Relaxed surfaces of Fe3Ni3B2 (P21)

Miller indices refer to the conventional cell with roughly a = 4.4 Å, b = 5.3 Å, c = 6.6 Å, beta = 90.0°. A slab's termination, or an adsorbate's site, needn't be the most stable one. Unless it was free, the lattice is the bulk crystal's, which may come from another functional.

A (110) slab (16 B, 24 Fe and 24 Ni atoms, net moment 69.3 μB), relaxed in r2SCAN with the first 24 atoms held:
64
Lattice="6.5859 0 0 0.0223 6.8826 0 0 0 26.9965" pbc="T T F"
B 3.291 2.668 11.216
B 3.384 6.394 11.552
Fe 1.281 3.478 11.699
Fe 5.379 3.476 11.708
Ni 2.122 1.139 11.896
Fe 4.606 1.18 11.891
B 6.6 5.131 12.073
B 0.075 1.949 12.378
Fe 2.069 5.488 12.911
Ni 0.016 0.042 12.954
Ni 4.553 5.475 12.951
Ni 3.322 3.291 13.135
Ni 0.073 4.253 13.861
Ni 3.353 0.602 14.021
Fe 1.296 2.04 14.071
Fe 5.394 2.049 14.07
B 3.314 5.55 14.612
B 3.384 2.394 14.948
Fe 1.303 6.361 15.095
Fe 5.401 6.358 15.104
Ni 2.144 4.021 15.292
Fe 4.628 4.063 15.286
B 0.014 1.131 15.469
B 0.098 4.831 15.774
Ni 0.063 5.341 7.219
Fe 5.306 3.227 7.29
Fe 1.357 3.271 7.333
Ni 3.32 1.782 7.553
B 3.33 6.718 7.846
Fe 1.252 0.608 8.121
Fe 5.329 0.619 8.24
B 3.36 3.644 8.229
Ni 2.153 5.238 8.489
Fe 4.606 5.219 8.457
B 6.582 2.259 8.61
B 0.07 6.03 9.017
Fe 2.021 2.59 9.509
Ni 4.556 2.611 9.579
Ni 0.02 4.064 9.557
Ni 3.297 0.425 9.764
Ni 0.052 1.364 10.426
Ni 3.352 4.594 10.612
Fe 1.296 6.038 10.686
Fe 5.38 6.052 10.678
Fe 2.068 1.498 16.305
Ni 4.56 1.472 16.339
Ni 0.041 2.923 16.347
Ni 3.341 6.185 16.565
Ni 0.047 0.249 17.238
Ni 3.384 3.495 17.395
Fe 1.322 4.879 17.504
Fe 5.421 4.97 17.466
B 3.325 1.497 17.969
B 3.38 5.323 18.385
Fe 5.426 2.341 18.491
Fe 1.304 2.407 18.542
Ni 2.084 0.064 18.711
Fe 4.62 0.098 18.866
B 0.134 0.835 19.126
B 0.032 3.898 19.108
Ni 0.058 5.799 19.501
Ni 4.621 4.346 19.594
Ni 3.358 2.239 19.739
Fe 2.062 4.422 19.742

A (110) slab (16 B, 24 Fe and 24 Ni atoms, net moment 69.9 μB), relaxed in r2SCAN with the first 26 atoms held:
64
Lattice="6.5859 0 0 0.0223 6.8826 0 0 0 27.5622" pbc="T T F"
B 3.384 6.394 11.392
Fe 1.281 3.478 11.539
Fe 5.379 3.476 11.548
Ni 2.122 1.139 11.736
Fe 4.606 1.18 11.73
B 6.6 5.131 11.913
B 0.075 1.949 12.218
Ni 0.016 0.042 12.794
Fe 2.069 5.488 12.751
Ni 4.553 5.475 12.791
Ni 3.322 3.291 12.975
Ni 0.073 4.253 13.701
Ni 3.353 0.602 13.861
Fe 1.296 2.04 13.911
Fe 5.394 2.049 13.91
B 3.314 5.55 14.452
B 3.384 2.394 14.788
Fe 1.303 6.361 14.935
Fe 5.401 6.358 14.944
Ni 2.144 4.021 15.132
Fe 4.628 4.063 15.126
B 0.014 1.131 15.308
B 0.098 4.831 15.614
Fe 2.069 1.487 16.146
Ni 4.553 1.475 16.186
Ni 0.038 2.924 16.189
Fe 5.323 3.01 7.132
Fe 1.384 3.176 7.199
Ni 3.343 1.682 7.402
B 3.355 6.622 7.742
B 3.376 3.561 8.016
Fe 1.285 0.554 8.082
Fe 5.344 0.526 8.233
Fe 4.642 5.101 8.297
Ni 2.158 5.151 8.337
B 6.587 2.188 8.465
B 0.1 5.805 8.538
Ni 0.052 4.012 9.337
Fe 2.043 2.564 9.361
Ni 4.545 2.61 9.442
Ni 3.292 0.419 9.626
Ni 0.054 1.393 10.303
Fe 5.418 6.028 10.442
Ni 3.354 4.598 10.48
Fe 1.268 6.043 10.456
B 3.289 2.675 11.072
Ni 3.344 6.17 16.418
Ni 0.058 0.303 17.127
Ni 3.359 3.538 17.232
Fe 5.43 4.997 17.341
Fe 1.3 4.885 17.381
B 3.3 1.551 17.833
Fe 5.389 2.446 18.144
B 3.386 5.35 18.274
Fe 1.327 2.446 18.384
Ni 2.106 0.085 18.548
Fe 4.623 0.147 18.747
B 0.166 0.901 19.076
B 0.066 3.879 19.262
Ni 0.082 5.838 19.349
Ni 4.666 4.381 19.507
Ni 3.474 2.278 19.617
Fe 2.099 4.423 19.62
Ni 6.052 2.295 20.285

A (011) slab (12 B, 18 Fe and 18 Ni atoms, net moment 52.2 μB), relaxed in r2SCAN with the first 16 atoms held:
48
Lattice="4.4541 0 0 -0.0329 8.4205 0 0 0 25.485" pbc="T T F"
Ni 1.828 0.942 11.174
B 3.136 2.551 11.193
Ni 2.745 7.059 11.599
Ni 2.659 4.464 11.722
Ni 0.549 3.011 11.806
Fe 0.442 5.568 11.764
B 0.913 7.568 12.212
Fe 4.045 0.736 12.259
Fe 2.694 2.499 13.242
B 1.351 4.124 13.294
Ni 1.742 0.242 13.676
Fe 1.793 6.132 13.702
Fe 4.019 7.206 13.803
Ni 3.938 4.619 13.88
B 3.574 0.727 14.308
Fe 0.468 2.358 14.311
B 3.062 7.669 7.215
Ni 1.838 6.095 7.283
Fe 0.512 2.286 7.645
Ni 2.834 3.758 7.599
Ni 2.724 1.143 7.674
Ni 0.475 8.204 7.71
B 0.888 4.325 7.957
Fe 4.053 5.943 8.152
B 1.369 0.852 9.193
Fe 2.634 7.629 9.193
Fe 1.786 2.851 9.575
Ni 1.699 5.348 9.576
Fe 4.039 3.947 9.661
Ni 3.964 1.365 9.79
B 3.525 5.867 10.216
Fe 0.422 7.504 10.202
Ni 1.838 4.213 15.272
B 3.144 5.817 15.301
Ni 2.768 1.887 15.712
Ni 2.612 7.716 15.795
Fe 0.474 0.414 15.876
Ni 0.548 6.283 15.953
B 0.949 2.418 16.325
Fe 4.043 3.985 16.32
Fe 2.72 5.75 17.389
B 1.409 7.413 17.487
Fe 1.77 0.994 17.83
Ni 1.772 3.515 17.769
Ni 3.871 7.945 17.81
Fe 4.011 2.113 17.943
B 3.617 4.084 18.324
Fe 0.451 5.695 18.396

A (100) slab (12 B, 18 Fe and 18 Ni atoms, net moment 51 μB), relaxed in r2SCAN with the first 18 atoms held:
48
Lattice="5.2471 0 0 0 6.5859 0 0 0 27.0815" pbc="T T F"
B 1.606 6.577 11.103
B 0.306 3.361 11.524
Ni 3.433 0.051 11.899
Fe 1.877 2.047 11.973
Ni 1.912 4.531 11.995
Ni 4.536 2.122 12.839
Ni 0.809 0.016 12.936
Fe 4.5 4.606 12.861
B 2.93 3.291 13.31
B 4.23 0.075 13.731
Ni 1.073 3.353 14.112
Fe 2.624 1.281 14.203
Fe 2.633 5.379 14.208
Fe 0.009 1.296 15.08
Fe 0.001 5.394 15.085
Ni 3.697 3.322 15.177
B 1.606 0.014 15.557
B 0.306 3.384 15.978
B 0.488 3.284 7.51
Fe 1.905 1.946 7.589
Ni 3.187 6.545 7.615
Ni 1.918 4.529 7.673
Ni 4.524 2.018 8.301
Fe 4.514 4.602 8.288
Ni 0.898 6.564 8.499
B 3.004 3.274 8.823
B 4.314 0.059 9.174
Fe 2.653 1.255 9.746
Ni 1.092 3.32 9.66
Fe 2.692 5.36 9.785
Fe 0.005 1.273 10.616
Fe 5.241 5.365 10.611
Ni 3.694 3.288 10.737
Ni 3.429 0.068 16.355
Fe 1.867 2.057 16.441
Ni 1.908 4.576 16.441
Ni 4.506 2.123 17.254
Fe 4.505 4.644 17.313
Ni 0.809 0.038 17.421
B 2.893 3.322 17.73
B 4.17 0.072 18.223
Ni 1.024 3.35 18.504
Fe 2.611 5.326 18.717
Fe 2.652 1.342 18.751
Fe 0.047 1.398 19.426
Ni 3.907 3.348 19.387
Fe 0.012 5.327 19.478
B 1.478 0.062 19.64

A (10-1) slab (12 B, 18 Fe and 18 Ni atoms, net moment 50.7 μB), relaxed in r2SCAN:
48
Lattice="5.2471 0 0 0 7.9691 0 0 0 24.3034" pbc="T T F"
Fe 2.765 0.848 7.395
Ni 3.62 3.215 7.352
Ni 0.926 7.192 7.394
Ni 1.759 4.823 7.558
B 0.307 3.453 7.734
B 4.239 7.423 7.651
Fe 4.585 5.359 8.001
Fe 5.14 1.361 8.065
Fe 1.838 2.638 8.774
Fe 2.742 6.719 8.798
B 1.558 0.466 9.121
B 2.969 4.441 9.112
Ni 4.579 3.254 9.582
Fe 5.188 7.189 9.588
Ni 3.372 1.003 9.893
Ni 1.122 4.966 9.909
Ni 0.811 1.49 10.716
Ni 3.681 5.48 10.74
Fe 2.607 3.277 11.077
Ni 1.912 7.238 11.114
B 4.251 2.018 11.377
B 0.283 6.008 11.396
Fe 0.01 3.783 11.838
Fe 4.493 7.798 11.808
Fe 2.633 1.233 12.465
Fe 1.869 5.187 12.496
B 1.628 2.998 12.927
B 2.907 6.977 12.907
Fe 5.23 1.739 13.227
Ni 4.536 5.747 13.189
Ni 3.434 3.525 13.587
Ni 1.057 7.505 13.563
Ni 3.746 0.05 14.395
Ni 0.749 4.012 14.41
Ni 1.956 1.762 14.721
Fe 2.564 5.796 14.715
B 0.346 0.575 15.192
B 4.181 4.55 15.183
Fe 4.461 2.378 15.529
Fe 0.119 6.266 15.505
Fe 2.517 3.655 16.239
Fe 1.961 7.625 16.302
B 2.93 1.563 16.57
Ni 4.382 0.193 16.745
B 1.616 5.562 16.653
Fe 0.142 4.167 16.909
Ni 3.549 5.793 16.909
Ni 0.996 1.801 16.951

A (001) slab (8 B, 12 Fe and 12 Ni atoms, net moment 35 μB), relaxed in r2SCAN with the first 12 atoms held:
32
Lattice="4.4541 0 0 0 5.2471 0 0 0 26.5454" pbc="T T F"
Ni 2.778 0.809 11.62
B 0.946 1.606 11.605
Ni 1.742 3.433 11.66
B 3.574 4.23 11.676
Fe 0.475 0.009 12.89
Fe 4.052 2.624 12.879
Fe 1.826 1.877 13.656
Ni 2.692 4.536 13.727
B 3.169 2.93 14.894
Ni 0.582 3.697 14.915
B 1.383 0.306 14.973
Ni 3.971 1.073 14.951
Fe 1.751 1.948 7.155
Ni 2.638 4.506 7.283
B 1.348 0.301 8.348
Ni 3.976 1.097 8.29
B 3.161 2.902 8.321
Ni 0.513 3.706 8.308
Ni 1.823 1.91 9.572
Fe 2.709 4.518 9.643
Fe 0.468 0.002 10.378
Fe 4.045 2.627 10.381
Ni 1.869 1.901 16.156
Fe 2.712 4.494 16.216
Fe 0.5 0.002 16.986
Fe 4.077 2.644 16.969
Ni 2.814 0.823 18.249
B 1.029 1.624 18.206
Ni 1.776 3.429 18.275
B 3.559 4.251 18.269
Fe 4.047 2.575 19.342
Fe 0.564 5.203 19.345

A (111) slab (16 B, 24 Fe and 24 Ni atoms, net moment 69.7 μB), relaxed in r2SCAN with the first 26 atoms held:
64
Lattice="6.8826 0 0 2.8611 7.3982 0 0 0 26.0415" pbc="T T F"
Ni 4.254 7.111 10.815
B 1.73 1.935 10.974
Fe 3.379 3.237 11.226
Ni 2.248 5.567 11.222
B 4.912 1.859 11.279
B 4.183 5.247 11.721
Ni 6.819 1.547 11.766
Ni 5.716 3.9 11.791
B 7.339 5.164 12.057
Fe 7.677 7.355 12.2
Ni 2.608 1.17 12.592
Fe 1.367 3.375 12.662
Fe 5.666 6.11 12.926
Fe 3.368 6.874 13.116
Fe 4.817 2.166 13.343
Ni 3.559 4.392 13.44
Ni 8.254 5.564 13.837
B 5.73 0.388 13.997
Fe 7.379 1.69 14.249
Ni 6.248 4.02 14.245
B 2.03 0.312 14.301
B 8.183 3.7 14.744
Ni 3.937 0 14.789
Ni 2.833 2.353 14.814
B 4.456 3.617 15.079
Fe 4.794 5.808 15.223
Fe 6.356 2.364 7.321
Fe 3.718 5.231 7.435
Ni 9.133 7.375 7.594
Ni 4.245 1.314 7.936
B 4.616 3.397 7.918
Fe 6.257 4.744 8.094
B 7.876 3.496 8.218
Ni 5.199 7.008 8.338
B 7.19 6.73 8.41
Ni 2.836 3.11 8.754
Ni 8.595 5.338 8.788
Fe 0.947 1.516 9.057
B 3.351 6.678 9.066
Ni 5.514 2.714 9.602
Fe 4.342 4.905 9.643
Fe 5.687 0.266 9.887
Fe 3.397 0.999 10.148
Fe 7.679 3.678 10.321
Ni 6.541 5.947 10.341
Ni 9.393 6.981 15.646
Fe 5.368 1.842 15.678
Fe 2.754 4.552 15.988
Fe 7.344 5.338 16.085
Fe 1.926 0.602 16.366
Ni 7.569 2.849 16.447
Ni 5.263 4.024 16.98
B 5.65 6.167 17.075
Ni 3.355 2.431 17.235
Fe 4.441 0.231 17.27
B 8.736 6.243 17.588
Ni 3.793 5.926 17.719
Ni 6.801 0.809 17.792
B 5.243 2.08 17.78
B 1.571 2.033 18.097
Fe 2.052 4.172 18.261
Ni 6.895 5.512 18.427
Fe 2.436 0.231 18.643
Fe 6.779 3.126 18.727

A (10-3) slab (24 B, 36 Fe and 36 Ni atoms, net moment 104.4 μB), relaxed in r2SCAN:
96
Lattice="5.2471 0 0 0 14.9266 0 0 0 25.0724" pbc="T T F"
B 1.597 3.685 7.209
B 3.012 11.142 7.224
Fe 2.563 6.98 7.286
Ni 3.328 4.458 7.447
Ni 1.875 14.53 7.444
Ni 1.211 11.886 7.467
Fe 4.56 0.376 7.621
Fe 2.61 1.955 7.587
Fe 1.903 9.438 7.58
Fe 5.221 7.856 7.693
Ni 0.82 5.353 7.809
Fe 5.132 2.805 7.869
Ni 4.596 10.245 7.909
Ni 3.692 12.838 7.859
B 4.248 6.089 8.149
B 0.293 13.501 8.183
B 2.922 0.263 9.006
B 1.62 7.778 9.016
Ni 1.051 1.039 9.331
Ni 1.872 3.605 9.32
Ni 3.455 8.476 9.319
Fe 2.634 11.057 9.309
Fe 2.631 5.985 9.507
Fe 4.503 4.412 9.596
Fe 1.891 13.409 9.556
Fe 0.002 11.879 9.66
Ni 3.704 1.932 9.828
Ni 0.813 9.387 9.843
Fe 0.021 6.772 9.875
Ni 4.53 14.244 9.856
B 4.242 10.113 10.142
B 0.299 2.685 10.181
B 2.931 4.254 10.994
B 1.607 11.736 11.028
Fe 2.617 0.153 11.22
Ni 1.072 4.993 11.29
Ni 1.916 7.625 11.259
Ni 3.438 12.476 11.316
Fe 1.887 2.494 11.525
Fe 2.644 9.971 11.518
Fe 5.245 0.949 11.609
Fe 4.501 8.42 11.59
Ni 4.522 3.305 11.839
Ni 3.708 5.939 11.783
Ni 0.793 13.395 11.786
Fe 0.002 10.764 11.883
B 0.316 6.683 12.102
B 4.217 14.135 12.115
B 1.593 0.792 12.958
B 2.939 8.244 12.97
Fe 2.625 4.163 13.19
Ni 1.898 11.622 13.233
Ni 3.416 1.531 13.287
Ni 1.084 8.988 13.289
Fe 1.878 6.507 13.482
Fe 4.511 12.432 13.548
Fe 2.621 13.978 13.463
Fe 0.021 4.956 13.554
Ni 0.814 2.451 13.756
Ni 4.539 7.302 13.814
Ni 3.696 9.933 13.782
Fe 5.24 14.773 13.852
B 4.231 3.19 14.045
B 0.308 10.673 14.079
B 1.619 4.814 14.93
B 2.922 12.242 14.891
Ni 1.906 0.682 15.217
Ni 3.437 5.539 15.23
Fe 2.644 8.155 15.197
Ni 1.08 12.994 15.244
Fe 2.626 3.047 15.412
Fe 4.515 1.518 15.516
Fe 1.879 10.514 15.476
Fe 0.007 8.941 15.566
Ni 3.674 13.887 15.742
Fe 0.01 3.87 15.763
Ni 0.832 6.45 15.753
Ni 4.496 11.321 15.752
B 4.243 7.149 16.056
B 0.299 14.663 16.067
B 2.917 1.426 16.89
B 1.625 8.837 16.924
Ni 1.069 2.089 17.213
Ni 1.973 4.682 17.164
Fe 2.509 12.122 17.203
Ni 3.444 9.574 17.264
Fe 2.597 7.07 17.38
Fe 4.527 5.488 17.492
Fe 5.233 12.971 17.485
Fe 1.936 14.551 17.452
Ni 4.499 0.396 17.629
Ni 3.835 3.04 17.606
Ni 0.705 10.468 17.625
B 0.389 3.785 17.848
Fe 5.186 7.946 17.786
B 4.22 11.242 17.864

A (101) slab (12 B, 18 Fe and 18 Ni atoms, net moment 51.8 μB), relaxed in r2SCAN:
48
Lattice="5.2471 0 0 0 7.9322 0 0 0 24.3956" pbc="T T F"
Ni 0.911 3.74 7.405
Fe 1.778 6.025 7.402
Ni 3.623 7.69 7.409
Fe 2.8 2.09 7.505
B 4.24 3.572 7.71
B 0.292 7.403 7.76
Fe 5.177 1.622 8.047
Ni 4.627 5.589 8.108
Ni 1.795 0.239 8.823
Fe 2.7 4.232 8.803
B 2.972 6.426 9.094
B 1.573 2.428 9.168
Fe 5.203 3.714 9.631
Fe 4.522 7.735 9.631
Ni 1.126 5.973 9.927
Ni 3.398 2.013 9.965
Ni 3.694 5.406 10.748
Ni 0.792 1.443 10.766
Fe 1.877 3.656 11.083
Fe 2.615 7.627 11.119
B 4.226 1.007 11.48
B 0.285 4.99 11.477
Ni 4.531 3.222 11.899
Fe 5.246 7.135 11.878
Fe 2.622 1.766 12.518
Ni 1.907 5.68 12.497
B 2.909 3.911 12.919
B 1.602 7.894 12.916
Fe 5.239 1.274 13.276
Fe 4.501 5.246 13.312
Ni 1.071 3.495 13.648
Ni 3.416 7.459 13.629
Ni 0.774 6.889 14.431
Ni 3.75 2.929 14.468
Fe 1.898 1.166 14.765
Fe 2.579 5.187 14.764
B 4.197 6.473 15.228
B 0.349 2.475 15.302
Ni 4.419 0.73 15.573
Fe 0.076 4.669 15.592
Ni 2.003 3.313 16.288
Fe 2.554 7.279 16.349
B 2.916 1.498 16.636
B 1.617 5.329 16.686
Fe 0.177 6.812 16.891
Ni 1 1.212 16.986
Fe 4.402 2.876 16.993
Ni 3.534 5.162 16.99

A (11-1) slab (16 B, 24 Fe and 24 Ni atoms, net moment 69.9 μB), relaxed in r2SCAN with the first 26 atoms held:
64
Lattice="6.8826 0 0 -2.9037 7.4212 0 0 0 25.9806" pbc="T T F"
Fe 1.388 6.109 10.803
B 1.751 3.899 10.998
Ni 2.291 0.351 11.196
Fe 3.411 2.651 11.23
B 4.933 4.103 11.236
B 4.225 0.572 11.746
Fe 5.709 2.054 11.742
Ni -0.042 4.319 11.773
B 0.499 0.797 12.008
Fe -2.044 5.962 12.183
Ni 2.629 4.772 12.559
Ni 1.414 2.48 12.715
Ni 2.855 7.269 12.884
Fe 0.518 6.425 13.097
Fe 4.837 3.75 13.32
Ni 3.602 1.476 13.439
Fe 1.41 0.253 13.816
B -1.131 5.464 14.011
Ni -0.592 1.916 14.209
Fe 0.529 4.217 14.243
B 2.051 5.668 14.25
B 1.343 2.138 14.76
Fe 2.826 3.619 14.755
Ni 3.958 5.884 14.786
B 4.499 2.363 15.022
Fe 4.86 0.106 15.197
Fe -0.583 3.417 7.235
Fe 3.698 0.558 7.369
Ni -0.706 5.835 7.611
Fe 4.113 4.493 7.763
B 4.597 2.336 7.932
Fe 6.3 1.097 8.242
B 0.996 2.419 8.187
Ni 2.334 6.306 8.326
B 4.332 6.464 8.555
Fe 1.735 0.54 8.755
Ni 2.839 2.722 8.788
Fe 0.878 4.367 9.037
B 0.472 6.595 9.014
Ni 5.467 3.219 9.539
Ni 4.296 0.913 9.709
Fe 3.415 4.861 10.042
Ni -1.146 5.693 9.97
Fe 0.808 2.207 10.313
Ni 3.624 7.319 10.39
Ni -0.359 6.349 15.638
Ni -1.461 4.01 15.726
Ni 2.867 1.414 15.874
Fe 0.49 0.56 16.103
Fe 1.87 5.324 16.293
Ni 0.75 3.05 16.405
Fe 5.309 1.848 16.999
B 2.799 7.088 17.121
Ni 3.381 3.503 17.208
Fe 4.467 5.691 17.212
B -1.033 7.146 17.539
Ni 0.926 7.408 17.653
B 5.256 3.832 17.81
Fe -0.098 5.192 17.84
B 1.586 3.897 18.07
Fe 2.095 1.724 18.166
Ni 0.065 0.367 18.473
Ni 2.441 5.643 18.53
Ni -0.046 2.832 18.586

A (10-2) slab (16 B, 24 Fe and 24 Ni atoms, net moment 68.7 μB), relaxed in r2SCAN:
64
Lattice="5.2471 0 0 0 11.1047 0 0 0 24.5749" pbc="T T F"
Fe 2.717 3.973 7.089
Ni 0.931 2.42 7.58
Fe 5.13 4.679 7.64
B 4.249 2.749 7.719
Fe 1.854 6.257 7.738
B 2.982 7.981 7.728
Ni 1.191 8.692 8.092
Ni 4.571 6.983 8.243
Ni 1.825 0.223 8.475
Ni 3.671 9.558 8.644
Fe 4.523 0.89 8.716
B 1.571 4.258 8.828
Fe 2.74 2.498 9.065
B 0.296 10.185 9.081
Ni 3.366 5.024 9.357
Fe 5.179 3.206 9.624
Fe 2.608 7.523 9.749
Ni 0.793 5.755 9.954
B 2.957 0.527 10.111
Fe 5.242 8.274 10.232
B 4.239 6.463 10.421
Fe 1.885 9.805 10.404
Ni 1.089 1.221 10.633
Ni 4.53 10.57 10.838
Ni 1.897 3.784 11.051
Ni 3.673 2.018 11.308
Fe 4.472 4.531 11.54
B 1.593 7.888 11.56
B 0.28 2.716 11.729
Fe 2.62 6.068 11.737
Ni 3.421 8.551 11.975
Fe 5.244 6.784 12.242
Fe 2.62 0.042 12.333
Ni 0.797 9.38 12.6
Fe 5.244 0.758 12.838
B 2.903 4.111 12.846
Fe 1.848 2.296 13.035
B 4.217 10.043 13.015
Ni 1.049 4.808 13.267
Ni 4.52 3.042 13.524
Ni 1.907 7.361 13.737
Ni 3.713 5.605 13.942
B 1.615 0.364 14.154
Fe 4.509 8.127 14.171
Fe 2.618 9.657 14.343
B 0.333 6.299 14.464
Ni 3.417 1.071 14.621
Fe 5.231 10.408 14.826
Fe 2.556 3.621 14.951
Ni 0.743 1.803 15.218
Fe 0.116 4.329 15.509
B 2.919 7.746 15.494
B 4.194 2.568 15.747
Fe 1.9 5.936 15.859
Ni 1.047 8.373 15.931
Ni 4.448 6.603 16.1
Ni 1.948 10.948 16.332
Ni 3.815 9.239 16.483
Fe 4.477 0.57 16.837
B 0.359 9.95 16.847
Fe 2.506 2.148 16.935
B 1.626 4.077 16.856
Ni 3.555 4.407 16.995
Fe 0.094 2.853 17.486

A (102) slab (16 B, 24 Fe and 24 Ni atoms, net moment 69.7 μB), relaxed in r2SCAN:
64
Lattice="5.2471 0 0 0 11.0518 0 0 0 24.6364" pbc="T T F"
Fe 2.765 10.938 7.156
Ni 0.926 1.589 7.572
Fe 5.226 10.385 7.575
B 2.868 7.027 7.723
B 4.255 1.25 7.783
Ni 1.863 8.714 7.835
Ni 1.141 6.279 8.122
Fe 4.585 8.046 8.223
Fe 1.868 3.724 8.278
Ni 3.67 5.468 8.606
Ni 4.514 3.051 8.8
B 1.606 10.613 8.854
Fe 2.694 1.413 9.052
B 0.265 4.779 9.12
Ni 3.437 9.963 9.398
Fe 5.204 0.691 9.639
Fe 2.642 7.404 9.794
Ni 0.789 9.163 9.99
B 2.937 3.324 10.096
Fe 5.213 6.715 10.231
Ni 1.881 5.097 10.365
B 4.222 8.531 10.528
Ni 1.076 2.692 10.65
Fe 4.488 4.45 10.928
Fe 1.881 0.103 11.009
Ni 3.688 1.855 11.292
B 1.576 7.056 11.52
Ni 4.522 10.48 11.616
B 0.293 1.227 11.81
Fe 2.608 8.895 11.759
Ni 3.402 6.432 12.046
Fe 2.611 3.844 12.342
Fe 5.234 8.172 12.294
Ni 0.778 5.583 12.591
B 2.916 10.788 12.826
Fe 5.231 3.12 12.878
Ni 1.899 1.535 13.02
B 4.2 4.96 13.117
Ni 1.064 10.161 13.344
Fe 4.505 0.86 13.627
Fe 1.865 7.565 13.708
Ni 3.7 9.323 13.987
B 1.599 3.484 14.109
Ni 4.504 6.918 14.271
Fe 2.589 5.3 14.405
B 0.313 8.692 14.54
Ni 3.412 2.853 14.647
Fe 0.019 4.611 14.843
Fe 2.581 0.273 14.997
Ni 0.813 2.053 15.239
B 2.889 7.236 15.516
Fe 0.07 10.602 15.584
B 4.23 1.402 15.782
Ni 1.891 8.964 15.836
Ni 1.047 6.547 16.031
Fe 1.962 3.97 16.414
Fe 4.492 8.292 16.358
Ni 3.764 5.736 16.514
Ni 4.486 3.302 16.802
B 0.244 4.989 16.913
B 1.631 10.766 16.853
Fe 2.602 1.63 17.061
Ni 3.55 10.426 17.065
Fe 0.142 1.077 17.48
